Relaxed structures from a DFT study of SO2 adsorbed on hydroxylated monoclinic ZrO2(-111), with 4.5 bridging OH per nm²

They can include metastable forms and reference structures, such as a clean host or a free molecule. Learned potentials proposed many of the starting structures, and made any amorphous part.

A slab (H12O80SZr36), relaxed in r2SCAN+rVV10 with the first 45 atoms held:
129
Lattice="11.9703 0 0 -4.9808 11.1149 0 0 0 27" pbc="T T F"
H 0.136 2.003 5.001
H 6.455 5.707 5.001
H 0.808 9.414 5
H 7.439 2.711 5.131
H 1.79 6.416 5.131
H -3.862 10.115 5.135
O -0.314 2.757 5.399
O 6.005 6.461 5.4
O 0.357 10.167 5.4
O 7.946 3.331 5.665
O 2.297 7.037 5.664
O -3.355 10.739 5.665
O 10.665 0.424 6.316
O 5.014 4.129 6.315
O -0.636 7.834 6.316
O 4.149 0.677 6.63
O 8.146 0.699 6.563
Zr 9.684 2.355 6.648
O -1.501 4.382 6.631
O 2.496 4.404 6.561
Zr 4.033 6.059 6.648
O -3.155 8.109 6.562
O 4.819 8.087 6.63
Zr -1.617 9.764 6.647
Zr 3.741 2.632 7.046
Zr -1.91 6.337 7.046
Zr 4.411 10.042 7.046
Zr 6.226 0.108 7.101
Zr 0.575 3.813 7.1
Zr 6.894 7.518 7.101
O 1.75 2.014 7.175
O 8.07 5.719 7.178
O 2.42 9.424 7.178
Zr 0.501 0.4 7.405
Zr 6.821 4.106 7.405
Zr 1.17 7.811 7.405
O 5.89 2.14 7.743
O 0.24 5.845 7.743
O 6.559 9.55 7.743
O -0.659 2.231 8.026
O 5.661 5.936 8.027
O 0.011 9.641 8.027
O 8.57 3.07 8.241
O 2.919 6.775 8.241
O -2.731 10.48 8.24
O 3.801 3.005 8.983
O -1.847 6.755 8.968
O 4.462 10.425 8.996
O 6.698 0.186 9.334
O 1.028 3.882 9.293
O 7.343 7.623 9.32
O 0.253 0.327 9.533
O 6.555 4.021 9.548
O 0.919 7.733 9.556
Zr -0.095 5.729 9.825
Zr 5.57 2.024 9.851
Zr 6.219 9.475 9.865
O 4.254 0.458 9.992
O -1.416 4.172 9.969
O 4.916 7.882 10.04
Zr -0.297 2.342 10.159
Zr 6.027 6.062 10.182
Zr 0.414 9.747 10.202
Zr -2.667 10.98 10.246
Zr 8.608 3.571 10.25
Zr 2.967 7.262 10.278
O 9.731 1.753 10.423
O 4.101 5.415 10.429
Zr -2.887 7.58 10.548
O -1.54 9.143 10.464
Zr 8.442 0.15 10.626
Zr 2.77 3.849 10.552
O 1.762 1.876 10.893
O 8.067 5.614 10.867
O 2.497 9.273 10.931
O 7.306 1.994 11.116
O 1.631 5.657 11.068
O -3.976 9.431 11.122
O 4.507 2.854 11.44
O -1.188 6.516 11.395
O 5.292 10.409 11.44
O -0.211 2.895 12.185
O 0.521 10.332 12.195
O 6.093 6.592 12.266
O 2.738 0.008 12.394
O 8.989 3.713 12.374
O 3.33 7.22 12.381
O 8.114 0.075 12.745
O 2.453 3.781 12.662
O -3.184 7.5 12.673
O 0.874 7.593 12.935
Zr 1.515 1.814 13.03
Zr 7.857 5.498 13.019
O 6.532 3.908 13.109
Zr 2.266 9.111 13.089
O 0.321 0.137 13.272
Zr 7.719 2.133 13.31
Zr 2.032 5.784 13.252
Zr -1.058 6.991 13.301
Zr -3.328 9.534 13.286
Zr 4.561 3.304 13.375
Zr 5.265 10.853 13.435
O -1.379 8.958 13.747
O 4.267 9.095 13.696
O 9.796 1.644 13.777
Zr -1.37 3.62 13.757
O 0.153 5.244 13.826
Zr -0.58 11.039 13.767
O 5.81 1.561 13.862
Zr 4.923 7.099 13.889
O 4.036 5.221 14.043
O 3.313 1.815 14.106
O -2.331 5.518 14.11
O 6.954 8.811 14.392
O 0.313 2.573 14.746
O 6.715 6.037 14.745
O 1.122 9.994 14.73
O 2.679 7.314 14.769
O 8.54 3.236 14.985
O -2.459 10.581 15.038
H 0.009 1.841 15.298
H 8.061 3.961 15.402
H 2.112 0.229 15.459
H 7.089 6.487 15.506
H 0.988 9.406 15.478
O 5.692 10.483 15.6
H 2.708 7.306 15.73
O 5.319 8.04 15.938
S 6.362 9.142 15.86

A slab (H12O80SZr36), relaxed in r2SCAN+rVV10 with the first 45 atoms held:
129
Lattice="11.9703 0 0 -4.9808 11.1149 0 0 0 27" pbc="T T F"
H 0.136 2.003 5.001
H 6.455 5.707 5.001
H 0.808 9.414 5
H 7.439 2.711 5.131
H 1.79 6.416 5.131
H -3.862 10.115 5.135
O -0.314 2.757 5.399
O 6.005 6.461 5.4
O 0.357 10.167 5.4
O 7.946 3.331 5.665
O 2.297 7.037 5.664
O -3.355 10.739 5.665
O 10.665 0.424 6.316
O 5.014 4.129 6.315
O -0.636 7.834 6.316
O 4.149 0.677 6.63
O 8.146 0.699 6.563
Zr 9.684 2.355 6.648
O -1.501 4.382 6.631
O 2.496 4.404 6.561
Zr 4.033 6.059 6.648
O -3.155 8.109 6.562
O 4.819 8.087 6.63
Zr -1.617 9.764 6.647
Zr 3.741 2.632 7.046
Zr -1.91 6.337 7.046
Zr 4.411 10.042 7.046
Zr 6.226 0.108 7.101
Zr 0.575 3.813 7.1
Zr 6.894 7.518 7.101
O 1.75 2.014 7.175
O 8.07 5.719 7.178
O 2.42 9.424 7.178
Zr 0.501 0.4 7.405
Zr 6.821 4.106 7.405
Zr 1.17 7.811 7.405
O 5.89 2.14 7.743
O 0.24 5.845 7.743
O 6.559 9.55 7.743
O -0.659 2.231 8.026
O 5.661 5.936 8.027
O 0.011 9.641 8.027
O 8.57 3.07 8.241
O 2.919 6.775 8.241
O -2.731 10.48 8.24
O 3.799 3.012 8.984
O -1.85 6.738 8.977
O 4.469 10.423 8.995
O 6.699 0.192 9.325
O 1.03 3.887 9.3
O 7.345 7.619 9.326
O 0.246 0.32 9.538
O 6.558 4.025 9.55
O 0.915 7.728 9.553
Zr 5.571 2.03 9.843
Zr -0.089 5.729 9.833
Zr 6.221 9.462 9.866
O 4.253 0.462 9.981
O -1.412 4.175 9.988
O 4.914 7.873 10.039
Zr -0.289 2.341 10.163
Zr 6.027 6.063 10.203
Zr 0.4 9.752 10.171
Zr -2.67 10.982 10.242
Zr 8.611 3.574 10.255
Zr 2.97 7.243 10.277
O 9.737 1.744 10.421
O 4.099 5.412 10.433
O -1.549 9.145 10.438
Zr 8.45 0.157 10.606
Zr 2.766 3.849 10.569
Zr -2.879 7.575 10.558
O 1.766 1.872 10.885
O 8.074 5.611 10.878
O 2.48 9.271 10.893
O 7.311 1.995 11.108
O 1.631 5.668 11.087
O -3.977 9.422 11.117
O 4.515 2.845 11.434
O -1.138 6.566 11.417
O 5.26 10.341 11.461
O -0.213 2.867 12.182
O 0.49 10.288 12.178
O 6.083 6.583 12.281
O 8.999 3.709 12.377
O 3.306 7.256 12.4
O -2.253 11.111 12.383
O 8.104 0.068 12.719
O 2.445 3.75 12.675
O -3.188 7.49 12.679
Zr 1.512 1.797 13.03
Zr 7.841 5.501 13.03
Zr 2.236 9.148 13.003
O 6.556 3.88 13.126
O 0.301 0.132 13.244
O 0.913 7.586 13.191
Zr 7.74 2.123 13.299
Zr 2.061 5.769 13.313
Zr -1.06 6.972 13.342
Zr -3.353 9.529 13.262
Zr 4.58 3.259 13.368
Zr 5.246 10.801 13.452
O -1.392 8.96 13.727
O 9.808 1.6 13.753
Zr -1.36 3.606 13.759
O 0.139 5.192 13.787
Zr -0.598 11 13.78
O 5.842 1.519 13.89
O 4.118 5.177 13.909
O 4.117 9.102 13.862
Zr 4.896 7.097 13.954
O 3.328 1.77 14.104
O -2.342 5.512 14.127
O 6.82 8.847 14.268
O 0.313 2.544 14.746
O 1.127 9.964 14.742
O 6.706 6.057 14.757
O 8.59 3.193 14.992
O 2.862 6.869 15.008
O -2.516 10.555 15.021
H -0.005 1.81 15.287
H 1.641 10.533 15.323
H 8.129 3.923 15.42
H 2.051 0.194 15.457
H 2.434 7.598 15.469
H 7.048 6.435 15.57
O 5.716 10.504 15.634
S 6.4 9.159 15.822
O 5.38 8.058 15.993

A slab (H12O80SZr36), relaxed in r2SCAN+rVV10 with the first 45 atoms held:
129
Lattice="11.9703 0 0 -4.9808 11.1149 0 0 0 27" pbc="T T F"
H 0.136 2.003 5.001
H 6.455 5.707 5.001
H 0.808 9.414 5
H 7.439 2.711 5.131
H 1.79 6.416 5.131
H -3.862 10.115 5.135
O -0.314 2.757 5.399
O 6.005 6.461 5.4
O 0.357 10.167 5.4
O 7.946 3.331 5.665
O 2.297 7.037 5.664
O -3.355 10.739 5.665
O 10.665 0.424 6.316
O 5.014 4.129 6.315
O -0.636 7.834 6.316
O 4.149 0.677 6.63
O 8.146 0.699 6.563
Zr 9.684 2.355 6.648
O -1.501 4.382 6.631
O 2.496 4.404 6.561
Zr 4.033 6.059 6.648
O -3.155 8.109 6.562
O 4.819 8.087 6.63
Zr -1.617 9.764 6.647
Zr 3.741 2.632 7.046
Zr -1.91 6.337 7.046
Zr 4.411 10.042 7.046
Zr 6.226 0.108 7.101
Zr 0.575 3.813 7.1
Zr 6.894 7.518 7.101
O 1.75 2.014 7.175
O 8.07 5.719 7.178
O 2.42 9.424 7.178
Zr 0.501 0.4 7.405
Zr 6.821 4.106 7.405
Zr 1.17 7.811 7.405
O 5.89 2.14 7.743
O 0.24 5.845 7.743
O 6.559 9.55 7.743
O -0.659 2.231 8.026
O 5.661 5.936 8.027
O 0.011 9.641 8.027
O 8.57 3.07 8.241
O 2.919 6.775 8.241
O -2.731 10.48 8.24
O 3.802 3.004 8.984
O -1.847 6.755 8.969
O 4.462 10.426 8.996
O 6.699 0.185 9.335
O 1.027 3.884 9.293
O 7.344 7.623 9.32
O 0.252 0.328 9.533
O 6.555 4.022 9.548
O 0.919 7.732 9.556
Zr -0.097 5.73 9.827
Zr 5.571 2.024 9.85
Zr 6.219 9.474 9.863
O 4.255 0.458 9.992
O -1.417 4.173 9.966
O 4.916 7.881 10.037
Zr -0.297 2.343 10.158
Zr 8.608 3.572 10.25
Zr 6.026 6.063 10.185
Zr 0.412 9.746 10.204
Zr -2.667 10.981 10.245
Zr 2.969 7.262 10.278
O 9.731 1.753 10.427
O 4.102 5.413 10.427
Zr -2.886 7.58 10.549
O -1.541 9.143 10.461
Zr 8.442 0.149 10.626
Zr 2.771 3.848 10.551
O 1.761 1.878 10.889
O 8.067 5.615 10.867
O 2.497 9.273 10.932
O 7.306 1.995 11.116
O 1.632 5.656 11.067
O -3.977 9.432 11.12
O 4.511 2.851 11.444
O -1.19 6.515 11.4
O 5.288 10.403 11.439
O -0.208 2.902 12.183
O 0.512 10.323 12.199
O 6.091 6.594 12.268
O 2.734 0.014 12.389
O 8.992 3.717 12.373
O 3.337 7.217 12.376
O 8.112 0.078 12.748
O 2.456 3.779 12.662
O -3.186 7.502 12.676
O 0.871 7.595 12.913
Zr 1.519 1.815 13.026
Zr 7.858 5.504 13.019
O 6.535 3.909 13.105
Zr 2.258 9.102 13.089
Zr 2.033 5.783 13.244
O 0.318 0.145 13.262
Zr 7.725 2.139 13.303
Zr -1.058 7 13.306
Zr -3.332 9.54 13.279
Zr 4.567 3.305 13.378
Zr 5.265 10.854 13.43
O -1.381 8.971 13.73
O 4.252 9.103 13.706
O 9.799 1.647 13.774
Zr -1.365 3.626 13.755
O 0.156 5.251 13.827
Zr -0.582 11.036 13.773
O 5.824 1.566 13.903
Zr 4.92 7.101 13.897
O 4.043 5.217 14.037
O 3.321 1.809 14.102
O -2.33 5.521 14.109
O 6.931 8.829 14.375
O 0.318 2.576 14.742
O 6.715 6.046 14.745
O 2.699 7.308 14.74
O 1.108 9.975 14.744
O 8.544 3.235 14.987
O -2.475 10.583 15.03
H 0.011 1.845 15.294
H 8.066 3.961 15.404
H 2.094 0.227 15.456
H 7.086 6.48 15.517
H 1.584 10.384 15.471
O 5.68 10.496 15.603
H 2.566 7.381 15.688
O 5.319 8.053 15.943
S 6.358 9.156 15.853

A slab (H12O80SZr36), relaxed in r2SCAN+rVV10 with the first 45 atoms held:
129
Lattice="11.9703 0 0 -4.9808 11.1149 0 0 0 27" pbc="T T F"
H 0.136 2.003 5.001
H 6.455 5.707 5.001
H 0.808 9.414 5
H 7.439 2.711 5.131
H 1.79 6.416 5.131
H -3.862 10.115 5.135
O -0.314 2.757 5.399
O 6.005 6.461 5.4
O 0.357 10.167 5.4
O 7.946 3.331 5.665
O 2.297 7.037 5.664
O -3.355 10.739 5.665
O 10.665 0.424 6.316
O 5.014 4.129 6.315
O -0.636 7.834 6.316
O 4.149 0.677 6.63
O 8.146 0.699 6.563
Zr 9.684 2.355 6.648
O -1.501 4.382 6.631
O 2.496 4.404 6.561
Zr 4.033 6.059 6.648
O -3.155 8.109 6.562
O 4.819 8.087 6.63
Zr -1.617 9.764 6.647
Zr 3.741 2.632 7.046
Zr -1.91 6.337 7.046
Zr 4.411 10.042 7.046
Zr 6.226 0.108 7.101
Zr 0.575 3.813 7.1
Zr 6.894 7.518 7.101
O 1.75 2.014 7.175
O 8.07 5.719 7.178
O 2.42 9.424 7.178
Zr 0.501 0.4 7.405
Zr 6.821 4.106 7.405
Zr 1.17 7.811 7.405
O 5.89 2.14 7.743
O 0.24 5.845 7.743
O 6.559 9.55 7.743
O -0.659 2.231 8.026
O 5.661 5.936 8.027
O 0.011 9.641 8.027
O 8.57 3.07 8.241
O 2.919 6.775 8.241
O -2.731 10.48 8.24
O 3.801 3.012 8.982
O -1.85 6.738 8.978
O 4.468 10.424 8.996
O 6.7 0.192 9.326
O 1.029 3.888 9.3
O 7.344 7.619 9.327
O 0.245 0.32 9.538
O 6.558 4.025 9.55
O 0.915 7.729 9.552
Zr 5.572 2.028 9.842
Zr -0.091 5.731 9.832
Zr 6.218 9.464 9.87
O 4.252 0.462 9.978
O -1.411 4.174 9.991
O 4.913 7.873 10.035
Zr -0.291 2.34 10.164
Zr 6.028 6.063 10.201
Zr 0.4 9.754 10.172
Zr -2.67 10.979 10.241
Zr 8.611 3.573 10.255
Zr 2.97 7.247 10.275
O 9.737 1.744 10.418
O 4.098 5.413 10.433
O -1.547 9.143 10.439
Zr 8.453 0.156 10.61
Zr 2.766 3.85 10.564
Zr -2.88 7.574 10.559
O 1.766 1.873 10.88
O 8.075 5.611 10.876
O 2.478 9.275 10.894
O 7.311 1.995 11.108
O 1.63 5.67 11.084
O -3.976 9.421 11.115
O 4.511 2.841 11.431
O -1.138 6.562 11.421
O 5.255 10.341 11.467
O -0.224 2.851 12.192
O 0.487 10.298 12.18
O 6.085 6.583 12.278
O 9 3.71 12.376
O 3.31 7.258 12.394
O -2.246 11.109 12.382
O 8.105 0.072 12.726
O 2.444 3.755 12.666
O -3.185 7.489 12.682
Zr 1.514 1.789 13.021
Zr 7.844 5.499 13.026
Zr 2.239 9.154 13.003
O 6.553 3.881 13.116
O 0.295 0.134 13.218
O 0.911 7.594 13.166
Zr 7.738 2.126 13.297
Zr 2.061 5.777 13.297
Zr -1.057 6.979 13.345
Zr -3.36 9.529 13.265
Zr 4.579 3.262 13.362
Zr 5.253 10.811 13.468
O 9.809 1.612 13.748
O -1.395 8.964 13.741
Zr -1.361 3.6 13.769
O 0.149 5.215 13.83
Zr -0.605 11.003 13.781
O 5.834 1.524 13.888
O 4.112 5.178 13.912
Zr 4.897 7.098 13.947
O 4.119 9.1 13.854
O 3.318 1.782 14.114
O -2.335 5.504 14.122
O 6.815 8.847 14.269
O 0.372 2.576 14.731
O 1.124 9.965 14.742
O 6.71 6.05 14.751
O 8.579 3.199 14.99
O 2.848 6.871 15.001
O -2.557 10.562 15.013
H 1.64 10.535 15.322
H 1.959 0.181 15.431
H 0.871 3.077 15.384
H 8.115 3.93 15.412
H 2.42 7.603 15.457
H 7.043 6.434 15.565
O 5.675 10.474 15.641
S 6.381 9.148 15.825
O 5.378 8.026 15.986

A slab (H12O78Zr36), relaxed in r2SCAN+rVV10 with the first 45 atoms held:
126
Lattice="11.9703 0 0 -4.9808 11.1149 0 0 0 27" pbc="T T F"
H 0.136 2.003 5.001
H 6.455 5.707 5.001
H 0.808 9.414 5
H 7.439 2.711 5.131
H 1.79 6.416 5.131
H -3.862 10.115 5.135
O -0.314 2.757 5.399
O 6.005 6.461 5.4
O 0.357 10.167 5.4
O 7.946 3.331 5.665
O 2.297 7.037 5.664
O -3.355 10.739 5.665
O 10.665 0.424 6.316
O 5.014 4.129 6.315
O -0.636 7.834 6.316
O 4.149 0.677 6.63
O 8.146 0.699 6.563
Zr 9.684 2.355 6.648
O -1.501 4.382 6.631
O 2.496 4.404 6.561
Zr 4.033 6.059 6.648
O -3.155 8.109 6.562
O 4.819 8.087 6.63
Zr -1.617 9.764 6.647
Zr 3.741 2.632 7.046
Zr -1.91 6.337 7.046
Zr 4.411 10.042 7.046
Zr 6.226 0.108 7.101
Zr 0.575 3.813 7.1
Zr 6.894 7.518 7.101
O 1.75 2.014 7.175
O 8.07 5.719 7.178
O 2.42 9.424 7.178
Zr 0.501 0.4 7.405
Zr 6.821 4.106 7.405
Zr 1.17 7.811 7.405
O 5.89 2.14 7.743
O 0.24 5.845 7.743
O 6.559 9.55 7.743
O -0.659 2.231 8.026
O 5.661 5.936 8.027
O 0.011 9.641 8.027
O 8.57 3.07 8.241
O 2.919 6.775 8.241
O -2.731 10.48 8.24
O 3.805 3.017 8.992
O -1.847 6.751 8.967
O 4.465 10.43 8.997
O 6.688 0.195 9.335
O 1.033 3.894 9.305
O 7.351 7.614 9.304
O 0.25 0.327 9.544
O 6.557 4.009 9.541
O 0.913 7.732 9.546
Zr -0.093 5.735 9.832
Zr 6.227 9.451 9.843
Zr 5.56 2.028 9.863
O 4.247 0.468 10.014
O -1.412 4.159 9.976
O 4.917 7.882 10.001
Zr 6.04 6.036 10.124
Zr -0.288 2.345 10.164
Zr 0.404 9.744 10.212
Zr 8.622 3.543 10.254
Zr 2.962 7.289 10.273
Zr -2.675 10.98 10.261
O 9.742 1.721 10.438
O 4.108 5.443 10.441
O -1.549 9.142 10.46
Zr 8.411 0.138 10.623
Zr 2.782 3.875 10.573
Zr -2.886 7.579 10.558
O 1.778 1.899 10.897
O 8.092 5.574 10.855
O 2.465 9.291 10.918
O 7.3 1.986 11.137
O 1.66 5.686 11.063
O -3.995 9.43 11.109
O -1.212 6.504 11.385
O 4.545 2.911 11.472
O 5.233 10.305 11.458
O 6.146 6.583 12.142
O -0.207 2.886 12.187
O 0.485 10.345 12.206
O 2.675 0.004 12.401
O 8.983 3.661 12.393
O 3.381 7.358 12.4
O 8.105 0.028 12.745
O 2.485 3.831 12.696
O -3.195 7.481 12.67
O 0.842 7.622 12.771
Zr 1.527 1.837 13.032
Zr 7.891 5.485 12.998
Zr 2.183 9.131 13.146
Zr 7.748 2.086 13.344
O 6.561 3.943 13.257
Zr 2.042 5.855 13.267
Zr -1.065 7.005 13.293
Zr -3.48 9.534 13.319
O 0.297 0.221 13.353
Zr 4.573 3.363 13.411
Zr 5.281 10.683 13.392
Zr 5.097 7.282 13.664
O 9.845 1.531 13.817
Zr -1.356 3.585 13.767
O 0.152 5.253 13.766
O -1.444 8.949 13.775
O 6.579 8.921 13.842
Zr -0.646 11.03 13.766
O 5.813 1.569 13.851
O 4.083 5.398 14.031
O 3.323 1.838 14.109
O -2.329 5.495 14.102
O 4.085 9.121 14.117
O 6.762 6.294 14.73
O 0.349 2.636 14.769
O 2.118 7.356 14.831
O 1.013 10.005 14.769
O 8.636 3.173 15.018
O -2.55 10.586 15.044
H 7.29 6.935 15.219
H 0.04 1.878 15.277
H 8.178 3.921 15.418
H 0.854 9.296 15.402
H 2.027 0.243 15.455
H 2.716 7.323 15.582
